Relaxed structures from a DFT study of these cases:
- Ge in place of one Si atom in the top plane of the Si-terminated MnP-type RhSi(011) surface; axes b < a < c
- Ge in place of one Si atom 1.4 Å below the Si-terminated MnP-type RhSi(011) surface; axes b < a < c
- Ge in place of one Si atom 2.6 Å below the Si-terminated MnP-type RhSi(011) surface; axes b < a < c
- Ge in place of one Si atom 4.2 Å below the Si-terminated MnP-type RhSi(011) surface; axes b < a < c

They can include metastable forms, forms that only their symmetry keeps from distorting, and reference structures, such as a clean host or a free molecule. Many lattices were held, and may come from another functional. Learned potentials proposed many of the starting structures, and made any amorphous part.

A slab (1 Ge, 32 Rh and 31 Si atoms), relaxed in rev-vdW-DF2 with the first 20 atoms held:
64
Lattice="9.0261 0 0 -2.1576 8.7645 0 0 0 23.6" pbc="T T F"
Si 0.008 1.305 5.5
Si 6.682 4.062 5.5
Si 3.442 5.688 5.5
Si 1.09 8.444 5.5
Rh -0.078 3.615 6.226
Rh 4.418 3.594 6.226
Rh -1.174 7.976 6.226
Rh 3.356 7.998 6.226
Rh 2.271 1.739 6.491
Rh 6.801 1.761 6.491
Rh 1.209 6.143 6.491
Rh 5.705 6.121 6.491
Si 4.537 1.292 7.217
Si 2.185 4.05 7.217
Si -1.054 5.675 7.217
Si 5.619 8.432 7.217
Si 1.077 0.468 8.293
Si 7.751 3.225 8.293
Si 4.511 4.85 8.293
Si 2.159 7.607 8.293
Rh 5.501 2.733 9.056
Rh 1.018 2.77 9.055
Rh -0.089 7.114 9.057
Rh 4.453 7.151 9.057
Rh 3.345 0.878 9.279
Rh 7.896 0.924 9.276
Rh 2.305 5.305 9.278
Rh 6.781 5.259 9.281
Si 5.632 0.447 9.995
Si 3.267 3.19 10
Si 0.041 4.827 9.998
Si 6.702 7.574 9.998
Si -0.202 2.382 11.104
Si 5.584 4.016 11.103
Si 3.226 6.765 11.102
Si -0.008 8.397 11.103
Rh 2.064 1.945 11.831
Rh 6.551 1.916 11.813
Rh 0.961 6.297 11.816
Rh 5.493 6.33 11.819
Rh 4.406 0.061 12.014
Rh 8.945 0.089 12.02
Rh 7.846 4.441 12.02
Rh 3.351 4.471 12.024
Si 4.324 2.37 12.789
Si 1.093 3.994 12.802
Si -1.264 6.754 12.778
Si 4.519 8.385 12.788
Si 6.775 3.141 13.947
Si 0.935 1.448 13.966
Si 4.358 5.808 13.958
Si 1.204 7.516 13.956
Rh 6.703 5.463 14.548
Rh 3.28 1.048 14.551
Rh 7.693 0.952 14.559
Rh 2.089 5.347 14.558
Rh -0.059 3.536 14.801
Rh 4.541 3.558 14.804
Rh -1.066 7.95 14.802
Rh 3.424 7.904 14.827
Si 5.504 1.459 15.333
Si -0.102 5.85 15.334
Si 5.694 7.463 15.329
Ge 2.24 3.064 15.565

A slab (1 Ge, 32 Rh and 31 Si atoms), relaxed in rev-vdW-DF2 with the first 20 atoms held:
64
Lattice="9.0261 0 0 -2.1576 8.7645 0 0 0 23.6" pbc="T T F"
Si 0.008 1.305 5.5
Si 6.682 4.062 5.5
Si 3.442 5.688 5.5
Si 1.09 8.444 5.5
Rh -0.078 3.615 6.226
Rh 4.418 3.594 6.226
Rh -1.174 7.976 6.226
Rh 3.356 7.998 6.226
Rh 2.271 1.739 6.491
Rh 6.801 1.761 6.491
Rh 1.209 6.143 6.491
Rh 5.705 6.121 6.491
Si 4.537 1.292 7.217
Si 2.185 4.05 7.217
Si -1.054 5.675 7.217
Si 5.619 8.432 7.217
Si 1.077 0.468 8.293
Si 7.751 3.225 8.293
Si 4.511 4.85 8.293
Si 2.159 7.607 8.293
Rh 1.014 2.774 9.047
Rh 5.501 2.732 9.057
Rh -0.09 7.112 9.057
Rh 4.449 7.152 9.056
Rh 3.346 0.876 9.267
Rh 7.891 0.926 9.269
Rh 2.304 5.308 9.279
Rh 6.78 5.256 9.278
Si 5.627 0.446 10.005
Si 3.274 3.191 9.994
Si 0.04 4.831 10.004
Si 6.7 7.568 9.99
Si -0.208 2.382 11.099
Si 5.591 4.005 11.113
Si 3.235 6.761 11.112
Si 0 8.391 11.105
Rh 6.556 1.909 11.826
Rh 2.075 1.95 11.766
Rh 0.966 6.299 11.829
Rh 5.503 6.319 11.822
Rh 4.411 0.058 12.034
Rh 8.936 0.08 11.988
Rh 7.851 4.439 12.028
Rh 3.36 4.465 12.023
Si 4.32 2.358 12.815
Si 1.098 3.998 12.791
Si -1.262 6.761 12.81
Si 4.529 8.372 12.803
Ge 0.977 1.378 13.974
Si 6.819 3.11 13.968
Si 4.398 5.782 13.964
Si 1.228 7.5 13.981
Rh 7.698 0.914 14.602
Rh 3.349 1.033 14.648
Rh 2.135 5.307 14.571
Rh 6.734 5.421 14.577
Rh 0.003 3.526 14.842
Rh 4.561 3.539 14.84
Rh 3.452 7.866 14.838
Rh -1.021 7.87 14.891
Si 5.544 1.438 15.375
Si 2.297 3.072 15.369
Si -0.052 5.805 15.368
Si 5.715 7.417 15.36

A slab (1 Ge, 32 Rh and 31 Si atoms), relaxed in rev-vdW-DF2 with the first 20 atoms held:
64
Lattice="9.0261 0 0 -2.1576 8.7645 0 0 0 23.6" pbc="T T F"
Si 0.008 1.305 5.5
Si 6.682 4.062 5.5
Si 3.442 5.688 5.5
Si 1.09 8.444 5.5
Rh -0.078 3.615 6.226
Rh 4.418 3.594 6.226
Rh -1.174 7.976 6.226
Rh 3.356 7.998 6.226
Rh 2.271 1.739 6.491
Rh 6.801 1.761 6.491
Rh 1.209 6.143 6.491
Rh 5.705 6.121 6.491
Si 4.537 1.292 7.217
Si 2.185 4.05 7.217
Si -1.054 5.675 7.217
Si 5.619 8.432 7.217
Si 1.077 0.468 8.293
Si 7.751 3.225 8.293
Si 4.511 4.85 8.293
Si 2.159 7.607 8.293
Rh 1.012 2.775 9.04
Rh 5.502 2.731 9.063
Rh -0.091 7.112 9.057
Rh 4.452 7.153 9.056
Rh 3.348 0.875 9.277
Rh 7.894 0.924 9.275
Rh 2.3 5.31 9.266
Rh 6.78 5.258 9.274
Si 5.63 0.446 10.012
Si 3.265 3.189 9.986
Si 0.038 4.829 10.007
Si 6.705 7.57 10.001
Si -0.208 2.375 11.099
Si 5.598 4.01 11.106
Si 3.235 6.761 11.107
Si 0.005 8.385 11.111
Rh 2.038 1.946 11.777
Rh 6.584 1.898 11.827
Rh 0.961 6.289 11.832
Rh 5.51 6.314 11.825
Rh 4.421 0.023 12.041
Rh 8.961 0.071 12.023
Rh 7.852 4.428 12.033
Rh 3.33 4.499 11.984
Ge 4.306 2.373 12.847
Si 1.1 3.981 12.797
Si -1.255 6.742 12.807
Si 4.546 8.362 12.797
Si 1.013 1.389 13.965
Si 6.83 3.1 13.997
Si 4.415 5.731 13.973
Si 1.241 7.487 13.992
Rh 7.749 0.913 14.571
Rh 2.155 5.283 14.578
Rh 6.759 5.408 14.596
Rh 3.324 1.008 14.715
Rh 0.036 3.481 14.832
Rh -1.024 7.904 14.85
Rh 3.471 7.859 14.826
Rh 4.587 3.521 14.981
Si -0.044 5.799 15.349
Si 5.732 7.413 15.336
Si 5.571 1.403 15.4
Si 2.299 3.037 15.395

A slab (1 Ge, 32 Rh and 31 Si atoms), relaxed in rev-vdW-DF2 with the first 20 atoms held:
64
Lattice="9.0261 0 0 -2.1576 8.7645 0 0 0 23.6" pbc="T T F"
Si 0.008 1.305 5.5
Si 6.682 4.062 5.5
Si 3.442 5.688 5.5
Si 1.09 8.444 5.5
Rh -0.078 3.615 6.226
Rh 4.418 3.594 6.226
Rh -1.174 7.976 6.226
Rh 3.356 7.998 6.226
Rh 2.271 1.739 6.491
Rh 6.801 1.761 6.491
Rh 1.209 6.143 6.491
Rh 5.705 6.121 6.491
Si 4.537 1.292 7.217
Si 2.185 4.05 7.217
Si -1.054 5.675 7.217
Si 5.619 8.432 7.217
Si 1.077 0.468 8.293
Si 7.751 3.225 8.293
Si 4.511 4.85 8.293
Si 2.159 7.607 8.293
Rh 5.494 2.719 9.008
Rh 1.013 2.768 9.056
Rh -0.088 7.115 9.059
Rh 4.453 7.151 9.067
Rh 6.784 5.272 9.244
Rh 3.343 0.873 9.281
Rh 7.895 0.923 9.281
Rh 2.302 5.302 9.282
Si 5.631 0.451 10.014
Si 3.254 3.184 10.004
Si 0.03 4.826 10.014
Si 6.707 7.575 10.008
Si -0.189 2.368 11.115
Ge 5.608 4.003 11.118
Si 3.231 6.755 11.114
Si 0.006 8.385 11.114
Rh 2.076 1.933 11.834
Rh 0.97 6.293 11.833
Rh 5.499 6.353 11.848
Rh 6.592 1.866 11.865
Rh 4.418 0.047 12.038
Rh 8.966 0.075 12.04
Rh 7.898 4.422 12.069
Rh 3.331 4.467 12.051
Si 4.328 2.344 12.82
Si 1.107 3.983 12.826
Si -1.247 6.744 12.809
Si 4.533 8.37 12.819
Si 0.961 1.399 13.984
Si 6.818 3.11 13.994
Si 4.385 5.782 13.984
Si 1.222 7.491 13.983
Rh 7.724 0.921 14.604
Rh 3.3 1.038 14.602
Rh 2.128 5.304 14.613
Rh 6.732 5.426 14.583
Rh 4.548 3.532 14.837
Rh -1.044 7.915 14.845
Rh 3.44 7.88 14.849
Rh 0.011 3.494 14.857
Si 5.529 1.435 15.365
Si 2.279 3.044 15.373
Si -0.069 5.817 15.36
Si 5.712 7.429 15.361
